Relaxed point defects in Cu3InTe4 (P-4m2)

Each is one defect in a periodic cell, named by the atoms that it adds and removes. Nearby atoms may have rearranged, and its site needn't be the most stable one. Unless it was free, the lattice is the bulk crystal's, which may come from another functional.

One Te vacancy (Cu18In6Te23), relaxed in r2SCAN+rVV10:
47
Lattice="-8.5233 4.2617 0 -8.5233 -8.5233 0 -21.3083 -12.785 11.9123" pbc="T T T"
Cu -12.783 -4.265 0.014
Te -12.929 -6.398 1.307
Te -12.646 -2.125 1.306
Te -4.263 -2.135 1.338
Te -17.105 -6.463 1.413
Te -8.47 -2.073 1.399
Cu -14.865 -10.616 2.763
Cu -19.236 -6.436 2.771
Cu -14.977 -6.42 2.769
Cu -10.593 -2.113 2.757
Cu -11.242 -6.403 3.107
Cu -14.338 -2.112 3.1
Te -14.944 -4.283 4.134
Te -10.625 -4.237 4.14
Te -23.445 -8.473 4.159
Te -19.189 -8.542 4.182
Te -14.915 -8.519 4.183
Te -19.18 -4.311 4.152
In -21.31 -12.789 5.926
In -25.567 -8.544 5.986
In -21.32 -8.515 5.981
In -17.053 -8.516 5.969
In -21.303 -4.263 5.979
In -17.052 -4.243 5.972
Te -25.566 -14.906 7.754
Te -21.303 -14.898 7.756
Te -25.589 -10.661 7.785
Te -21.315 -10.671 7.765
Te -17.033 -10.653 7.756
Te -21.304 -6.39 7.783
Cu -23.437 -14.889 9.145
Cu -23.434 -10.67 9.135
Cu -19.182 -10.639 9.115
Cu -27.686 -14.926 9.154
Cu -27.718 -10.619 9.179
Cu -23.44 -6.413 9.165
Te -31.991 -17.073 10.525
Te -27.621 -17.058 10.526
Te -31.93 -12.777 10.494
Te -27.728 -12.777 10.504
Te -23.508 -12.775 10.542
Te -27.677 -8.48 10.533
Cu -29.81 -16.59 11.545
Cu -29.844 -8.991 11.564
Cu -34.03 -12.764 11.891
Cu -29.834 -12.788 11.897
Cu -25.626 -12.81 11.898
